Relaxed structures: GdTaO4

In GdTaO4, every Ta atom was replaced by As or Sb. Each began in the structure of GdTaO4, and the atoms and the lattice relaxed within its symmetry.

GdTaO4 (I41/a), spin-polarized, unstable to distortion according to a learned potential, relaxed in PBEsol:
{"group": "I4_1/a", "origin": 2, "cell": {"a": 5.223, "c": 11.0}, "sites": [["Gd", "4b", 0, 0.25, 0.625], ["O", "16f", 0.1789, 0.004, 0.2162], ["Ta", "4a", 0, 0.25, 0.125]]}

GdTaO4 (I41/a), spin-polarized, unstable to distortion according to a learned potential, relaxed in r2SCAN:
{"group": "I4_1/a", "origin": 2, "cell": {"a": 5.25, "c": 11.114}, "sites": [["Gd", "4b", 0, 0.25, 0.625], ["O", "16f", 0.175, 0.0033, 0.2147], ["Ta", "4a", 0, 0.25, 0.125]]}

GdAsO4 (I41/a), spin-polarized, relaxed in PBEsol:
{"group": "I4_1/a", "origin": 2, "cell": {"a": 5.033, "c": 11.286}, "sites": [["As", "4a", 0, 0.25, 0.125], ["Gd", "4b", 0, 0.25, 0.625], ["O", "16f", 0.146, 0.0005, 0.2044]]}

GdAsO4 (I41/a), spin-polarized, relaxed in r2SCAN:
{"group": "I4_1/a", "origin": 2, "cell": {"a": 5.046, "c": 11.368}, "sites": [["As", "4a", 0, 0.25, 0.125], ["Gd", "4b", 0, 0.25, 0.625], ["O", "16f", 0.1424, 0.0015, 0.2033]]}

GdSbO4 (I41/a), spin-polarized, relaxed in r2SCAN:
{"group": "I4_1/a", "origin": 2, "cell": {"a": 5.266, "c": 11.253}, "sites": [["Gd", "4b", 0, 0.25, 0.625], ["O", "16f", 0.1767, 0.4986, 0.7872], ["Sb", "4a", 0, 0.25, 0.125]]}

GdAsO4 (I41/a), held on the lattice of GdTaO4, spin-polarized, relaxed in PBEsol:
{"group": "I4_1/a", "origin": 2, "cell": {"a": 5.223, "c": 11.0}, "sites": [["As", "4a", 0, 0.25, 0.125], ["Gd", "4b", 0, 0.25, 0.625], ["O", "16f", 0.1392, 0.003, 0.205]]}

GdAsO4 (I41/a), held on the lattice of GdTaO4, spin-polarized, relaxed in r2SCAN:
{"group": "I4_1/a", "origin": 2, "cell": {"a": 5.25, "c": 11.115}, "sites": [["As", "4a", 0, 0.25, 0.125], ["Gd", "4b", 0, 0.25, 0.625], ["O", "16f", 0.1347, 0.0042, 0.2038]]}
